Relaxed structures from a DFT study of a free-standing (011) film of 8 cation layers cut from polar orthorhombic (Pca21) ZrO2; polar axis c, with 1 HF taken up on each face per 38 Å² cell

They can include metastable forms, forms that only their symmetry keeps from distorting, and reference structures, such as a clean host or a free molecule. Many lattices were held, and may come from another functional. Learned potentials proposed many of the starting structures, and made any amorphous part.

A film (2 F, 2 H, 32 O and 16 Zr atoms), relaxed in r2SCAN+rVV10:
52
Lattice="5.2732 0 0 0 7.1749 0 0 0 30.4" pbc="T T F"
F 5.254 6.735 7.001
H 3.145 4.531 8.147
Zr 0.215 0.066 8.844
O 4.169 1.711 8.764
O 1.447 1.75 8.778
O 3.682 4.583 8.944
O 1.046 5.231 9.105
Zr 0.216 3.332 9.263
Zr 2.897 1.633 10.402
O 4.097 6.897 10.392
O 1.462 0.051 10.664
Zr 2.512 5.393 10.674
O 1.739 3.37 10.842
O 4.471 2.97 10.931
O 3.836 5.149 12.304
O 1.231 5.395 12.43
Zr 5.13 7.059 12.382
O 3.379 1.105 12.457
Zr 0.188 3.576 12.649
O 0.781 1.581 12.928
O 4.179 3.348 14.178
Zr 2.842 5.244 14.224
Zr 2.545 1.708 14.275
O 1.575 3.585 14.255
O 4.567 6.558 14.299
O 1.907 6.942 14.716
O 3.802 1.554 15.932
O 1.182 1.783 16.047
O 3.418 4.739 16.141
Zr 0.125 7.151 16.127
Zr 5.149 3.407 16.166
O 0.775 5.179 16.462
O 4.07 6.936 17.715
Zr 2.76 1.638 17.828
O 1.419 0.011 17.892
Zr 2.443 5.35 17.86
O 4.517 2.863 18.004
O 1.804 3.369 18.23
O 3.828 5.081 19.396
O 1.214 5.371 19.717
Zr 5.048 7.007 19.678
O 3.34 1.113 19.756
Zr 0.115 3.507 19.884
O 0.748 1.546 20.19
Zr 2.802 5.146 21.204
O 3.938 3.34 21.294
Zr 2.463 1.785 21.54
O 1.451 3.573 21.542
O 4.392 6.423 21.475
O 1.778 6.848 21.982
H 0.824 6.723 22.177
F 2.913 1.737 23.399

A film (2 F, 2 H, 32 O and 16 Zr atoms), relaxed in r2SCAN+rVV10:
52
Lattice="5.2732 0 0 0 7.1749 0 0 0 31.1" pbc="T T F"
H 0.287 6.166 7.002
O 5.227 6.788 7.648
Zr 0.201 0.113 9.516
O 1.456 1.788 9.479
O 4.169 1.769 9.455
F 3.66 4.52 9.818
O 0.99 5.252 9.835
Zr 0.225 3.341 9.999
O 4.028 6.909 11.034
Zr 2.891 1.643 11.094
O 1.399 0.096 11.368
Zr 2.462 5.435 11.392
O 1.747 3.391 11.56
O 4.51 2.88 11.672
O 3.845 5.148 12.972
O 1.238 5.426 13.138
Zr 5.103 7.083 13.06
O 3.341 1.065 13.16
Zr 0.19 3.589 13.361
O 0.758 1.579 13.674
O 4.164 3.351 14.866
Zr 2.852 5.252 14.916
Zr 2.534 1.712 14.984
O 1.568 3.601 14.959
O 4.588 6.538 14.987
O 1.928 6.94 15.451
O 3.811 1.555 16.624
O 1.188 1.791 16.747
O 3.414 4.734 16.834
Zr 0.132 7.152 16.821
Zr 5.147 3.411 16.86
O 0.769 5.179 17.178
O 4.073 6.938 18.407
Zr 2.768 1.64 18.526
O 1.422 0.017 18.588
Zr 2.449 5.355 18.558
O 4.53 2.86 18.698
O 1.821 3.37 18.939
O 3.841 5.083 20.089
O 1.227 5.378 20.413
Zr 5.058 7.01 20.371
O 3.347 1.11 20.451
Zr 0.129 3.511 20.579
O 0.756 1.548 20.89
Zr 2.817 5.149 21.897
O 3.949 3.341 21.987
Zr 2.473 1.788 22.236
O 1.462 3.578 22.236
O 4.408 6.422 22.169
O 1.795 6.849 22.68
H 0.841 6.723 22.872
F 2.913 1.748 24.098

A film (2 F, 2 H, 32 O and 16 Zr atoms), relaxed in r2SCAN+rVV10:
52
Lattice="5.2732 0 0 0 7.1749 0 0 0 30.4" pbc="T T F"
F 0.729 6.797 7.008
H 4.226 4.997 7.749
O 4.645 4.84 8.602
O 2.189 1.66 8.713
O 4.966 1.636 8.846
O 1.969 5.137 8.872
Zr 1.029 7.101 8.898
Zr 1.012 3.323 9.136
Zr 3.595 1.573 10.306
Zr 3.457 5.173 10.376
O 5.022 6.806 10.542
O 2.475 7.009 10.497
O 2.44 3.328 10.633
O 5.012 3.452 10.695
O 4.086 1.53 12.375
O 4.056 5.181 12.422
O 1.353 1.546 12.512
O 1.376 5.152 12.487
Zr 0.324 6.926 12.635
Zr 0.352 3.349 12.7
Zr 2.869 1.544 14.043
Zr 2.854 5.157 14.069
O 1.847 3.35 14.231
O 1.808 6.936 14.24
O 4.403 3.338 14.32
O 4.388 6.95 14.304
O 3.478 1.564 16.084
O 3.488 5.14 16.093
O 0.788 1.558 16.175
O 0.768 5.138 16.153
Zr 5.026 6.95 16.325
Zr 5.007 3.333 16.364
Zr 2.25 5.141 17.705
Zr 2.284 1.543 17.76
O 1.25 3.342 17.893
O 1.233 6.94 17.907
O 3.788 3.316 18.026
O 3.827 6.983 17.979
O 2.866 5.247 19.706
O 0.163 5.121 19.768
O 2.852 1.423 19.86
O 0.126 1.627 19.908
Zr 4.417 6.967 20.026
Zr 4.281 3.366 20.097
Zr 1.589 5.117 21.266
Zr 1.575 1.719 21.502
O 0.633 6.929 21.53
O 2.91 3.429 21.555
O 0.414 3.453 21.689
O 3.23 6.631 21.8
H 3.645 6.793 22.654
F 1.881 1.414 23.392
